Relaxed point defects in CaThGe2 (Cmcm)

Each is one defect in a periodic cell, named by the atoms that it adds and removes. Nearby atoms may have rearranged, and its site needn't be the most stable one. Unless it was free, the lattice is the bulk crystal's, which may come from another functional.

One Ca vacancy (Ca11Ge24Th12), relaxed in r2SCAN:
47
Lattice="8.8571 0 -4.1503 8.8571 0 8.3006 -11.0714 -11.5901 -20.7516" pbc="T T T"
Ge -4.419 -10.763 -21.799
Ge -0.02 -10.752 -21.803
Ca -2.213 -10.153 -19.72
Ge -4.429 -10.78 -17.639
Ge 0 -10.785 -17.64
Ge 4.441 -10.753 -17.63
Ca -6.645 -10.156 -15.567
Ca -2.212 -10.153 -15.56
Ca 2.196 -10.163 -15.562
Ge 2.213 -7.262 -15.557
Ge -0.014 -10.763 -13.475
Th -4.409 -7.373 -13.475
Th 4.452 -7.37 -13.503
Th -0.018 -7.35 -13.475
Ca 2.227 -10.154 -11.416
Ge -2.21 -7.309 -11.414
Ge 2.221 -7.252 -11.42
Ge 6.649 -7.253 -11.41
Th -0.012 -7.346 -9.355
Th 4.431 -7.314 -9.34
Th 8.86 -7.317 -9.337
Ge 0 -4.307 -9.339
Ge 4.43 -4.329 -9.338
Ge 2.216 -7.255 -7.264
Ge 6.643 -7.255 -7.267
Th -2.212 -4.262 -7.269
Th 2.212 -4.266 -7.265
Th 6.643 -4.264 -7.256
Ge 0 -4.331 -5.187
Ge 4.424 -4.348 -5.19
Ge 8.858 -4.312 -5.188
Ca 4.419 -1.447 -5.18
Ca 8.851 -1.361 -5.091
Th 2.213 -4.276 -3.108
Th 6.64 -4.307 -3.113
Th 11.07 -4.258 -3.114
Ge 6.596 -0.77 -3.115
Ca 8.857 -1.359 -1.134
Ge 4.426 -4.348 -1.035
Ca 4.43 -1.441 -1.039
Ca 13.296 -1.433 -1.042
Ge 2.258 -0.774 1.039
Ge 6.645 -0.816 1.015
Ge 11.076 -0.817 1.013
Ca 8.857 -1.436 3.115
Ge 6.638 -0.815 5.213
Ge 11.071 -0.818 5.213

One Th vacancy (Ca12Ge24Th11), relaxed in r2SCAN:
47
Lattice="8.8571 0 -4.1503 8.8571 0 8.3006 -11.0714 -11.5901 -20.7516" pbc="T T T"
Ge -0.004 -10.828 -21.78
Ge -4.424 -10.663 -21.766
Ca -2.196 -10.145 -19.723
Ge 4.432 -10.661 -17.662
Ge -4.429 -10.767 -17.642
Ge 0.006 -10.812 -17.642
Ca -6.658 -10.153 -15.57
Ca -2.19 -10.149 -15.555
Ca 2.174 -10.124 -15.559
Ge 2.205 -7.24 -15.565
Ge 0.001 -10.841 -13.496
Th -4.418 -7.327 -13.47
Th -0.015 -7.286 -13.464
Th 4.445 -7.31 -13.508
Ca -2.162 -10.152 -11.416
Ca 2.19 -10.148 -11.416
Ge -2.214 -7.308 -11.415
Ge 2.219 -7.253 -11.408
Ge 6.65 -7.24 -11.416
Th -0.011 -7.302 -9.363
Th 4.432 -7.327 -9.339
Th 8.858 -7.317 -9.34
Ge 0.085 -4.346 -9.308
Ge 4.458 -4.349 -9.329
Ge 2.211 -7.267 -7.271
Ge 6.648 -7.245 -7.261
Th -2.223 -4.265 -7.319
Th 2.216 -4.265 -7.258
Th 6.649 -4.268 -7.202
Ge 4.349 -4.353 -5.213
Ge 8.9 -4.351 -5.197
Ge -0.031 -4.34 -5.192
Ca 4.492 -1.451 -5.135
Ca 8.793 -1.453 -5.133
Th 2.199 -4.242 -3.105
Th 11.089 -4.245 -3.118
Ge 6.644 -0.617 -3.115
Ca 4.5 -1.457 -1.098
Ca 8.795 -1.449 -1.092
Ge 4.385 -4.357 -1.022
Ca 13.311 -1.446 -1.032
Ge 2.222 -0.869 1.035
Ge 11.077 -0.859 1.043
Ge 6.642 -0.789 1.019
Ca 8.836 -1.441 3.11
Ge 11.079 -0.866 5.184
Ge 6.642 -0.786 5.208

One Ge vacancy (Ca12Ge23Th12), relaxed in r2SCAN:
47
Lattice="8.8571 0 -4.1503 8.8571 0 8.3006 -11.0714 -11.5901 -20.7516" pbc="T T T"
Ge -0.015 -10.742 -21.786
Ge -4.438 -10.787 -21.689
Ca -2.239 -10.133 -19.701
Ge 4.427 -10.785 -17.739
Ge -4.431 -10.808 -17.638
Ge 0.01 -10.748 -17.639
Ca 2.355 -10.207 -15.558
Ca -6.622 -10.131 -15.572
Ca -2.213 -10.142 -15.571
Ge 2.229 -7.291 -15.561
Ge -0.003 -10.736 -13.489
Th -4.436 -7.388 -13.521
Th 0.009 -7.369 -13.498
Th 4.419 -7.386 -13.455
Ca -2.371 -10.255 -11.421
Ca 2.207 -10.137 -11.409
Ge -2.226 -7.38 -11.415
Ge 2.201 -7.239 -11.402
Ge 6.655 -7.242 -11.398
Th -0.004 -7.341 -9.331
Th 4.427 -7.29 -9.34
Th 8.87 -7.315 -9.335
Ge -0.027 -4.308 -9.346
Ge 4.417 -4.309 -9.343
Ge 6.654 -7.251 -7.276
Ge 2.204 -7.235 -7.276
Th -2.214 -4.261 -7.255
Th 2.211 -4.256 -7.263
Th 6.64 -4.272 -7.269
Ca 8.839 -1.424 -5.273
Ge 0.013 -4.316 -5.181
Ge 4.442 -4.328 -5.188
Ge 8.839 -4.33 -5.188
Ca 4.48 -1.424 -5.241
Th 6.636 -4.492 -3.116
Th 2.237 -4.283 -3.11
Th 11.047 -4.253 -3.115
Ge 4.442 -4.329 -1.035
Ca 4.443 -1.419 -0.96
Ca 8.804 -1.418 -0.974
Ca 13.251 -1.42 -1.045
Ge 2.124 -0.81 1.04
Ge 11.07 -0.788 1.039
Ge 6.639 -0.783 1.087
Ca 8.887 -1.427 3.125
Ge 6.641 -0.783 5.14
Ge 11.158 -0.811 5.187
